Relaxed structures from a DFT study of interstitial H near the interface of SiO2 on Si(001) (model 2)

They can include metastable forms and reference structures, such as a clean host or a free molecule. Learned potentials proposed many of the starting structures, and made any amorphous part.

A periodic cell (H7O84Si167, net moment 1 μB), relaxed in r2SCAN:
258
Lattice="12.1738 0 0 0 12.1738 0 0.0833 -0.0539 29.9199" pbc="T T T"
H 12.093 8.154 0.043
Si 9.045 6.922 0.21
Si 7.034 10.74 0.54
Si 4.109 5.254 0.667
O 7.829 7.894 0.69
Si 1.014 0.477 0.796
O 8.597 5.529 0.907
H 3.542 1.241 1.12
Si 10.077 2.99 1.089
O 3.853 6.803 1.058
Si 11.134 7.731 1.078
O 2.081 11.454 1.134
Si 4.929 1.763 1.223
Si 0.026 4.106 1.216
Si 10.996 11.722 1.188
H 9.562 10.123 1.504
O 2.969 9.105 1.886
Si 7.303 8.824 1.955
Si 6.146 0.041 2.211
Si 8.734 4.569 2.23
Si 1.164 2.366 2.305
Si 4.747 3.764 2.369
Si 3.523 7.653 2.414
Si 10.88 9.656 2.385
Si 2.505 10.576 2.446
Si 9.94 1.131 2.484
Si 12.041 6.07 2.467
Si 6.743 4.263 3.538
Si 5.568 7.991 3.511
Si 7.938 0.635 3.629
Si 4.348 11.494 3.619
Si 2.974 3.024 3.693
Si 1.781 6.679 3.702
Si 9.003 9.124 3.671
Si 10.264 5.447 3.823
Si 0.597 10.25 3.792
Si 11.663 1.816 3.868
Si 6.121 6.117 4.9
Si 3.675 1.164 4.977
Si 7.313 2.458 4.985
Si 4.926 9.708 5.019
Si 8.487 10.971 5.023
Si 2.388 4.849 5.059
Si 9.629 7.312 5.086
Si 1.186 8.445 5.141
Si 0.039 12.109 5.126
Si 10.97 3.648 5.156
Si 4.286 5.478 6.316
Si 1.89 0.559 6.416
Si 5.488 1.821 6.351
Si 9.11 3.022 6.425
Si 7.836 6.681 6.426
Si 11.497 7.879 6.443
Si 3.076 9.096 6.39
Si 6.694 10.349 6.409
Si 10.329 11.53 6.405
Si 0.613 4.266 6.487
Si 6.089 0.003 7.743
Si 4.877 3.651 7.718
Si 3.666 7.274 7.741
Si 9.733 1.183 7.765
Si 1.244 2.392 7.771
Si 8.49 4.853 7.775
Si 12.142 6.082 7.824
Si 7.27 8.522 7.775
Si 10.931 9.722 7.785
Si 2.474 10.915 7.775
Si 7.915 0.575 9.116
Si 11.579 1.77 9.12
Si 3.062 3.029 9.117
Si 6.678 4.235 9.134
Si 1.83 6.707 9.127
Si 5.451 7.914 9.134
Si 9.101 9.113 9.129
Si 0.614 10.326 9.118
Si 4.285 11.564 9.123
Si 10.313 5.453 9.156
Si 3.661 1.196 10.496
Si 7.281 2.378 10.474
Si 10.939 3.592 10.466
Si 2.439 4.865 10.46
Si 6.09 6.093 10.476
Si 9.72 7.309 10.492
Si 1.22 8.529 10.51
Si 4.863 9.751 10.497
Si 8.521 10.938 10.496
Si 12.189 12.127 10.515
Si 9.112 2.953 11.818
Si 0.597 4.242 11.791
Si 4.268 5.474 11.821
Si 6.69 10.361 11.848
Si 1.853 0.558 11.879
Si 5.477 1.781 11.873
Si 7.903 6.723 11.852
Si 11.539 7.931 11.856
Si 3.037 9.18 11.871
Si 10.358 11.496 11.875
Si 1.244 2.434 13.143
Si 8.495 4.819 13.094
Si 12.118 6.063 13.133
Si 3.682 7.328 13.145
Si 9.707 1.128 13.215
Si 4.898 3.65 13.18
Si 7.346 8.592 13.223
Si 10.975 9.713 13.326
Si 6.029 12.118 13.27
Si 2.425 10.937 13.355
Si 1.796 6.73 14.383
Si 11.594 1.787 14.455
Si 3.077 3.03 14.504
Si 6.736 4.26 14.53
Si 10.266 5.42 14.467
Si 5.512 7.951 14.514
Si 7.866 0.511 14.603
Si 9.131 9.157 14.709
Si 0.593 10.339 14.771
Si 4.262 11.493 14.755
Si 2.537 4.973 15.695
Si 10.965 3.593 15.78
Si 6.347 6.194 15.819
Si 7.395 2.438 15.855
Si 9.397 7.104 15.876
Si 12.143 0.136 16.022
Si 3.662 1.275 15.966
Si 1.153 8.34 15.977
Si 4.855 9.561 16.119
Si 8.484 10.976 16.162
O 7.863 6.645 16.44
Si 0.604 4.474 16.954
Si 4.216 6.023 17.035
Si 11.482 7.279 17.135
Si 5.562 1.98 17.2
Si 9.346 2.597 17.19
Si 10.096 0.269 17.256
Si 1.789 0.899 17.348
Si 3.207 8.216 17.293
Si 6.745 9.946 17.545
O 12.119 5.844 17.606
O 5.306 3.32 18.088
O 6.033 0.839 18.248
H 2.156 11.941 18.236
Si 1.45 2.987 18.513
O 11.332 8.079 18.535
O 9.132 3.368 18.65
Si 4.258 4.39 18.704
O 3 8.529 18.898
O 2.879 3.595 19.04
Si 6.021 11.599 19.017
O 9.893 10.159 19.184
O 8.83 7.836 19.428
Si 7.275 8.379 19.351
Si 10.48 11.65 19.414
O 6.249 7.107 19.491
Si 10.236 8.638 19.559
O 4.524 11.371 19.609
O 0.462 2.905 19.797
O 12.052 11.671 19.865
O 4.865 4.926 20.104
Si 8.896 3.205 20.249
O 7.059 11.689 20.264
O 7.882 1.977 20.506
Si 2.94 8.331 20.506
H 7.05 9.191 20.57
O 9.639 0.067 20.671
Si 5.374 6.356 20.653
O 2.325 0.026 20.802
O 1.44 7.916 20.946
Si 8.108 0.466 21.034
O 10.304 2.877 20.97
O 8.241 4.501 20.974
O 4.069 7.264 20.996
O 10.966 8.657 20.991
Si 3.656 11.275 20.966
Si 11.888 2.735 21.21
O 3.251 9.739 21.22
Si 0.749 12.09 21.18
Si 12.195 7.899 21.726
O 0.158 1.292 21.785
O 11.72 6.357 21.789
O 6.309 5.998 21.936
O 4.569 11.739 22.208
O 0.129 3.836 22.299
Si 7.342 4.794 22.306
O 0.66 10.95 22.296
H 7.916 0.35 22.482
O 6.593 3.419 22.754
Si 12.015 5.278 22.942
O 0.114 8.608 23.191
O 8.252 5.236 23.577
Si 12.227 10.186 23.567
O 1.157 5.789 23.707
Si 4.609 0.014 23.755
O 4.967 1.582 23.754
O 10.719 10.736 23.793
O 10.821 5.303 24.013
Si 6.117 2.646 24.099
O 3.151 11.902 24.397
Si 9.429 4.792 24.606
O 5.725 11.403 24.605
O 9.549 3.177 24.708
O 7.333 1.853 24.837
O 8.22 10.635 24.779
O 6.323 8.884 24.942
O 0.975 10.476 24.873
O 3.241 5.225 25.003
O 5.612 6.355 24.958
Si 9.738 11.1 25.029
O 5.494 3.747 25.092
O 9.674 0.543 25.215
Si 1.657 5.411 25.181
Si 6.733 10.395 25.342
Si 8.843 1.919 25.433
Si 4.744 5.101 25.5
Si 2.401 10.969 25.475
O 0.978 3.987 25.602
Si 6.056 7.607 25.876
O 3.331 9.704 25.869
O 9.207 5.451 26.071
O 1.285 6.63 26.187
O 10.33 10.207 26.237
O 2.927 2.481 26.546
O 7.394 7.254 26.709
O 0.469 1.561 26.807
Si 1.387 2.921 26.76
O 4.874 7.914 26.936
O 2.175 11.76 26.863
O 8.795 2.239 27.015
O 6.667 10.544 26.972
O 4.717 5.165 27.118
H 3.63 2.645 27.184
Si 8.276 6.022 27.265
Si 3.743 9.002 27.279
O 12.035 8.517 27.495
Si 1.103 7.44 27.581
Si 11.151 9.894 27.582
Si 0.939 0.243 27.66
O 7.294 4.816 27.744
O 2.439 8.301 27.923
O 12.041 11.225 27.868
O 5.423 2.923 28.085
O 1.143 3.7 28.14
Si 5.763 4.516 28.15
O 5.515 0.301 28.266
O 4.417 10.066 28.312
Si 5.836 10.872 28.354
O 9.266 0.138 28.476
Si 8.886 1.712 28.524
O 9.139 6.584 28.52
O 0.934 6.286 28.726
O 10.032 9.796 28.773
Si 5.873 1.682 29.042
O 1.355 0.775 29.139
O 7.467 1.84 29.284
Si 1.317 4.794 29.294
O 9.899 2.62 29.4
O 5.493 5.138 29.609
Si 9.411 11.101 29.598
O 2.886 4.718 29.752

A periodic cell (H7O84Si167, charge +1), relaxed in r2SCAN:
258
Lattice="12.1738 0 0 0 12.1738 0 0.0833 -0.0539 29.9199" pbc="T T T"
H 12.17 8.193 0.059
Si 9.11 6.986 0.216
Si 7.016 10.995 0.376
Si 4.094 5.259 0.652
O 7.933 8.024 0.734
Si 0.951 0.404 0.806
O 8.586 5.641 0.953
O 3.834 6.809 1.041
H 3.507 1.252 1.124
Si 10.027 3.025 1.077
Si 11.21 7.755 1.088
O 2.053 11.415 1.143
Si 4.886 1.801 1.196
Si 0.013 4.088 1.194
H 6.579 9.754 1.324
Si 10.926 11.645 1.273
O 3.001 9.098 1.901
Si 6.132 0.121 2.213
Si 8.724 4.615 2.232
Si 7.384 8.592 2.17
Si 1.127 2.333 2.284
Si 4.722 3.785 2.367
Si 3.508 7.629 2.412
Si 9.917 1.162 2.47
Si 12.058 6.05 2.459
Si 11.019 9.648 2.462
Si 2.516 10.563 2.46
Si 6.733 4.262 3.534
Si 7.937 0.666 3.635
Si 5.53 7.911 3.583
Si 4.357 11.493 3.609
Si 2.95 3 3.674
Si 1.784 6.659 3.716
Si 9.103 9.199 3.695
Si 10.277 5.45 3.821
Si 0.646 10.222 3.842
Si 11.647 1.81 3.868
Si 3.68 1.161 4.975
Si 7.307 2.474 4.997
Si 6.129 6.065 4.956
Si 4.945 9.715 5.025
Si 8.485 11.01 5.044
Si 2.389 4.822 5.061
Si 9.654 7.317 5.084
Si 0.048 12.108 5.131
Si 10.972 3.647 5.161
Si 1.223 8.421 5.175
Si 4.274 5.453 6.343
Si 1.896 0.558 6.42
Si 5.486 1.822 6.356
Si 9.113 3.029 6.432
Si 7.858 6.691 6.434
Si 3.103 9.085 6.411
Si 6.705 10.349 6.423
Si 10.342 11.543 6.418
Si 0.614 4.26 6.495
Si 11.514 7.881 6.458
Si 6.092 0.007 7.75
Si 4.879 3.638 7.74
Si 9.737 1.192 7.776
Si 1.251 2.39 7.78
Si 8.505 4.858 7.786
Si 12.146 6.075 7.835
Si 3.679 7.264 7.76
Si 7.28 8.523 7.788
Si 10.937 9.725 7.794
Si 2.483 10.915 7.78
Si 7.92 0.577 9.122
Si 11.586 1.771 9.13
Si 3.062 3.024 9.133
Si 6.687 4.239 9.141
Si 1.834 6.708 9.137
Si 5.463 7.909 9.148
Si 9.111 9.114 9.14
Si 0.622 10.327 9.125
Si 4.29 11.564 9.132
Si 10.322 5.452 9.172
Si 3.665 1.193 10.508
Si 7.288 2.38 10.48
Si 10.947 3.59 10.479
Si 2.442 4.865 10.47
Si 6.099 6.09 10.489
Si 9.727 7.31 10.503
Si 1.224 8.529 10.519
Si 4.868 9.75 10.504
Si 8.525 10.94 10.504
Si 12.195 12.127 10.523
Si 9.118 2.952 11.826
Si 0.602 4.242 11.803
Si 4.273 5.475 11.828
Si 1.857 0.557 11.89
Si 5.482 1.783 11.88
Si 7.911 6.723 11.863
Si 11.545 7.932 11.866
Si 3.042 9.18 11.879
Si 6.695 10.36 11.854
Si 10.363 11.496 11.883
Si 8.502 4.819 13.101
Si 12.123 6.063 13.142
Si 9.71 1.128 13.222
Si 1.248 2.433 13.153
Si 4.901 3.65 13.187
Si 3.687 7.328 13.151
Si 7.35 8.592 13.231
Si 10.979 9.714 13.334
Si 6.031 12.119 13.274
Si 2.428 10.937 13.364
Si 1.801 6.73 14.39
Si 11.596 1.788 14.461
Si 3.081 3.031 14.512
Si 6.74 4.263 14.534
Si 10.271 5.419 14.475
Si 5.516 7.951 14.521
Si 7.866 0.511 14.607
Si 9.134 9.157 14.714
Si 0.596 10.339 14.778
Si 4.266 11.494 14.762
Si 2.541 4.974 15.703
Si 10.969 3.593 15.788
Si 6.35 6.194 15.827
Si 7.396 2.442 15.855
Si 9.401 7.104 15.883
Si 12.143 0.137 16.027
Si 3.665 1.276 15.973
Si 1.158 8.34 15.982
Si 4.859 9.56 16.125
Si 8.483 10.976 16.163
O 7.866 6.645 16.443
Si 0.608 4.476 16.962
Si 4.221 6.021 17.044
Si 11.486 7.281 17.14
Si 5.565 1.985 17.205
Si 9.345 2.597 17.192
Si 10.092 0.267 17.255
Si 1.79 0.899 17.349
Si 3.21 8.215 17.299
Si 6.75 9.943 17.548
O 12.122 5.847 17.613
O 5.309 3.318 18.104
O 6.049 0.837 18.239
H 2.152 11.932 18.227
Si 1.454 2.985 18.519
O 11.334 8.091 18.534
O 9.126 3.369 18.648
Si 4.261 4.39 18.717
O 2.999 8.527 18.902
Si 6.017 11.599 19.012
O 2.88 3.595 19.051
O 9.864 10.15 19.191
O 8.832 7.818 19.424
Si 7.282 8.376 19.352
Si 10.455 11.642 19.412
O 6.245 7.113 19.491
Si 10.231 8.633 19.559
O 4.508 11.378 19.578
O 0.458 2.897 19.796
O 12.026 11.655 19.862
O 4.864 4.933 20.117
Si 8.889 3.208 20.247
O 7.032 11.695 20.278
O 7.866 1.987 20.506
Si 2.941 8.339 20.512
H 7.068 9.191 20.57
O 9.617 0.07 20.665
Si 5.375 6.367 20.658
O 2.297 0.03 20.757
Si 3.634 11.292 20.931
Si 8.088 0.475 21.034
O 10.295 2.873 20.968
O 8.247 4.51 20.975
O 4.072 7.276 21.008
O 1.443 7.922 20.957
O 10.963 8.651 20.99
Si 11.878 2.726 21.205
O 3.253 9.754 21.214
Si 0.731 12.084 21.164
Si 12.193 7.899 21.727
O 0.139 1.28 21.781
O 11.723 6.356 21.799
O 6.319 6.017 21.939
O 4.526 11.801 22.17
O 0.121 3.825 22.297
Si 7.351 4.81 22.304
O 0.674 10.948 22.288
H 7.905 0.364 22.483
O 6.587 3.442 22.751
Si 12.023 5.268 22.939
O 0.104 8.61 23.194
O 8.265 5.24 23.582
Si 12.228 10.191 23.553
Si 4.577 0.051 23.718
O 1.181 5.76 23.694
O 4.939 1.618 23.756
O 10.724 10.76 23.778
O 10.841 5.292 24.028
Si 6.116 2.656 24.085
O 3.138 11.923 24.396
O 5.712 11.417 24.522
Si 9.439 4.809 24.617
O 8.214 10.662 24.737
O 7.331 1.836 24.795
O 9.54 3.195 24.763
O 6.322 8.907 24.922
O 0.966 10.481 24.87
O 3.275 5.209 24.998
O 5.649 6.366 24.951
Si 9.734 11.109 25.004
O 5.532 3.753 25.113
O 9.674 0.549 25.234
Si 1.686 5.378 25.161
Si 6.719 10.431 25.272
Si 8.821 1.916 25.43
Si 4.781 5.114 25.492
Si 2.395 10.973 25.462
O 1.027 3.946 25.584
O 3.331 9.703 25.837
Si 6.074 7.632 25.86
O 9.226 5.501 26.076
O 1.304 6.587 26.177
O 10.299 10.183 26.209
O 2.925 2.385 26.629
O 7.413 7.309 26.709
O 0.47 1.533 26.802
Si 1.395 2.888 26.76
O 4.882 7.923 26.915
O 6.625 10.636 26.903
O 2.173 11.729 26.872
O 8.702 2.208 27.02
H 3.657 2.768 27.121
O 4.747 5.19 27.113
Si 3.731 8.992 27.243
Si 8.305 6.086 27.266
O 12.026 8.478 27.452
Si 11.15 9.855 27.529
Si 1.104 7.412 27.553
Si 0.926 0.209 27.653
O 7.332 4.887 27.778
O 12.029 11.183 27.834
O 2.433 8.287 27.893
O 5.51 2.972 28.072
O 1.122 3.69 28.124
O 5.339 0.363 28.18
Si 5.8 4.569 28.152
Si 5.747 10.961 28.239
O 4.399 10.062 28.284
O 9.373 0.144 28.475
Si 8.851 1.681 28.518
O 9.159 6.659 28.531
O 0.923 6.279 28.718
O 10.038 9.76 28.742
Si 5.814 1.685 29.002
O 1.28 0.722 29.155
O 7.417 1.599 29.273
Si 1.307 4.783 29.274
O 9.771 2.671 29.4
O 5.494 5.163 29.616
Si 9.481 11.083 29.55
O 2.882 4.711 29.728

A periodic cell (H7O84Si167, charge +1), relaxed in r2SCAN:
258
Lattice="12.1738 0 0 0 12.1738 0 0.0833 -0.0539 29.9199" pbc="T T T"
H 12.111 8.186 0.016
Si 9.055 7.004 0.212
H 8.136 11.188 0.403
O 7.868 8.043 0.623
Si 4.079 5.263 0.657
Si 6.722 10.739 0.67
Si 1.036 0.461 0.909
H 3.506 1.36 0.997
O 8.536 5.664 0.96
O 3.788 6.808 1.038
Si 10.018 3.088 1.062
Si 11.166 7.762 1.069
Si 4.905 1.821 1.208
Si 0.008 4.113 1.22
O 2.143 11.467 1.174
Si 11.045 11.689 1.352
O 2.993 9.118 1.906
Si 7.259 8.827 1.959
Si 8.699 4.649 2.241
Si 5.992 0.09 2.301
Si 1.136 2.388 2.337
Si 9.858 1.193 2.404
Si 4.719 3.8 2.375
Si 3.513 7.647 2.417
Si 12.043 6.085 2.463
Si 10.974 9.641 2.456
Si 2.513 10.569 2.498
Si 6.719 4.289 3.548
Si 5.558 7.97 3.517
Si 7.884 0.657 3.611
Si 8.994 9.205 3.609
Si 2.957 3.038 3.71
Si 1.774 6.69 3.715
Si 4.279 11.516 3.721
Si 11.593 1.818 3.846
Si 10.256 5.483 3.82
Si 0.606 10.23 3.829
Si 6.107 6.126 4.925
Si 3.629 1.196 5.033
Si 7.29 2.479 4.983
Si 9.619 7.371 5.044
Si 4.924 9.699 5.037
Si 8.467 11.007 5.013
Si 10.941 3.664 5.148
Si 2.371 4.861 5.073
Si 12.184 12.122 5.12
Si 1.198 8.442 5.178
Si 4.27 5.489 6.334
Si 1.84 0.585 6.44
Si 5.472 1.841 6.364
Si 9.087 3.042 6.425
Si 7.842 6.717 6.413
Si 11.477 7.901 6.44
Si 3.08 9.098 6.417
Si 6.689 10.363 6.413
Si 10.307 11.551 6.404
Si 0.587 4.275 6.486
Si 6.076 0.017 7.745
Si 4.865 3.667 7.733
Si 9.715 1.204 7.766
Si 1.212 2.415 7.792
Si 8.482 4.882 7.769
Si 12.116 6.096 7.82
Si 3.656 7.28 7.765
Si 7.266 8.54 7.78
Si 10.914 9.741 7.787
Si 2.455 10.931 7.778
Si 7.9 0.591 9.118
Si 11.553 1.787 9.134
Si 3.045 3.043 9.124
Si 6.672 4.26 9.135
Si 1.807 6.717 9.129
Si 5.447 7.927 9.141
Si 9.092 9.128 9.137
Si 0.598 10.339 9.122
Si 4.268 11.58 9.124
Si 10.298 5.466 9.163
Si 3.648 1.21 10.499
Si 7.271 2.397 10.473
Si 10.921 3.608 10.478
Si 2.422 4.879 10.466
Si 6.083 6.108 10.484
Si 9.709 7.322 10.499
Si 1.204 8.54 10.512
Si 4.85 9.767 10.496
Si 8.509 10.955 10.5
Si 12.175 12.141 10.519
Si 9.097 2.966 11.826
Si 0.584 4.254 11.798
Si 4.257 5.488 11.822
Si 6.677 10.375 11.848
Si 1.842 0.57 11.881
Si 5.466 1.799 11.873
Si 7.894 6.735 11.86
Si 11.528 7.942 11.863
Si 3.026 9.19 11.87
Si 10.346 11.508 11.88
Si 1.235 2.446 13.147
Si 8.483 4.83 13.102
Si 12.108 6.074 13.139
Si 3.673 7.34 13.145
Si 9.697 1.14 13.22
Si 4.887 3.664 13.182
Si 7.335 8.606 13.224
Si 10.964 9.725 13.33
Si 6.018 12.133 13.269
Si 2.415 10.949 13.353
Si 1.79 6.739 14.385
Si 11.587 1.797 14.456
Si 3.068 3.043 14.508
Si 6.724 4.27 14.537
Si 10.257 5.428 14.472
Si 5.503 7.961 14.515
Si 7.854 0.52 14.603
Si 9.12 9.165 14.708
Si 0.586 10.348 14.77
Si 4.252 11.506 14.754
Si 2.529 4.984 15.702
Si 10.961 3.602 15.784
Si 6.338 6.205 15.824
Si 7.385 2.445 15.859
Si 9.388 7.114 15.877
Si 12.14 0.144 16.02
Si 3.656 1.288 15.968
Si 1.15 8.351 15.975
Si 4.845 9.574 16.117
Si 8.472 10.982 16.158
O 7.854 6.657 16.442
Si 0.595 4.487 16.963
Si 4.21 6.034 17.041
Si 11.478 7.293 17.126
Si 10.089 0.268 17.243
Si 5.554 1.988 17.208
Si 9.341 2.598 17.184
Si 1.784 0.911 17.348
Si 3.202 8.228 17.294
Si 6.734 9.956 17.545
O 12.107 5.859 17.612
O 5.303 3.332 18.093
H 2.16 11.952 18.233
O 6.016 0.849 18.265
Si 1.448 2.997 18.519
O 11.333 8.113 18.515
O 9.132 3.365 18.647
Si 4.255 4.401 18.71
O 3.006 8.546 18.901
O 2.877 3.605 19.047
Si 6.026 11.606 19.029
O 9.874 10.162 19.215
Si 7.274 8.381 19.338
O 8.827 7.828 19.398
Si 10.478 11.652 19.397
O 6.247 7.112 19.49
Si 10.227 8.635 19.546
O 4.547 11.376 19.662
O 0.47 2.908 19.813
O 12.057 11.666 19.835
O 4.864 4.933 20.114
Si 8.898 3.212 20.244
O 7.079 11.694 20.266
O 7.881 1.99 20.52
Si 2.943 8.337 20.506
H 7.068 9.189 20.563
O 9.66 0.097 20.657
Si 5.376 6.364 20.654
O 2.328 0.041 20.79
O 1.442 7.908 20.939
Si 8.127 0.476 21.027
O 10.302 2.889 20.974
O 8.247 4.515 20.963
O 4.074 7.275 21.004
O 10.952 8.609 20.982
Si 3.647 11.279 20.992
Si 0.751 12.088 21.145
Si 11.882 2.721 21.214
O 3.237 9.742 21.235
Si 12.195 7.872 21.706
O 0.14 1.268 21.777
O 11.752 6.324 21.799
O 6.317 6.009 21.94
O 0.686 10.928 22.249
O 0.12 3.795 22.335
Si 7.354 4.804 22.294
O 4.503 11.737 22.282
H 7.947 0.345 22.476
O 6.594 3.43 22.741
Si 12.043 5.25 22.954
O 0.097 8.593 23.173
Si 12.217 10.179 23.5
O 8.282 5.231 23.567
O 1.214 5.724 23.7
O 10.707 10.766 23.685
Si 4.585 0.032 23.815
O 4.962 1.598 23.798
O 10.864 5.318 24.048
Si 6.162 2.63 24.078
O 3.145 11.938 24.526
Si 9.456 4.805 24.603
O 7.393 1.796 24.744
O 9.586 3.188 24.707
O 5.716 11.421 24.653
O 0.943 10.47 24.832
O 8.231 10.676 24.825
O 3.363 5.12 24.913
Si 9.764 11.123 24.943
O 5.694 6.354 24.967
O 6.356 8.915 24.965
O 5.638 3.729 25.136
Si 1.784 5.304 25.129
O 9.743 0.552 25.218
Si 8.872 1.919 25.393
Si 6.739 10.428 25.381
Si 4.848 5.078 25.484
Si 2.361 10.911 25.483
O 1.135 3.872 25.57
O 3.287 9.634 25.847
Si 6.113 7.62 25.879
O 9.225 5.458 26.075
O 10.447 10.168 26.085
O 1.454 6.497 26.182
O 7.454 7.296 26.717
O 0.476 1.506 26.825
O 2.928 2.259 26.774
Si 1.428 2.857 26.796
O 4.916 7.904 26.928
O 2.03 11.555 26.941
O 8.739 2.251 26.971
O 6.669 10.576 27.016
O 4.745 5.138 27.101
H 3.695 2.681 27.178
Si 8.32 6.053 27.277
O 12.156 8.435 27.329
Si 3.758 8.963 27.257
Si 11.211 9.717 27.393
Si 1.209 7.326 27.54
Si 0.928 0.23 27.717
O 7.326 4.873 27.788
O 2.495 8.22 27.936
O 11.88 11.232 27.98
O 5.537 2.934 28.099
O 1.088 3.682 28.124
Si 5.796 4.538 28.165
O 5.415 0.312 28.273
O 4.377 10.065 28.273
O 9.597 0.288 28.397
Si 5.775 10.894 28.365
Si 8.92 1.771 28.484
O 9.193 6.621 28.526
O 10.154 9.776 28.643
O 0.916 6.249 28.713
Si 5.901 1.66 29.044
Si 10.436 11.324 29.145
O 1.257 0.721 29.21
O 7.512 1.606 29.239
Si 1.301 4.757 29.295
O 9.804 2.797 29.359
O 5.472 5.164 29.609
O 2.88 4.69 29.716
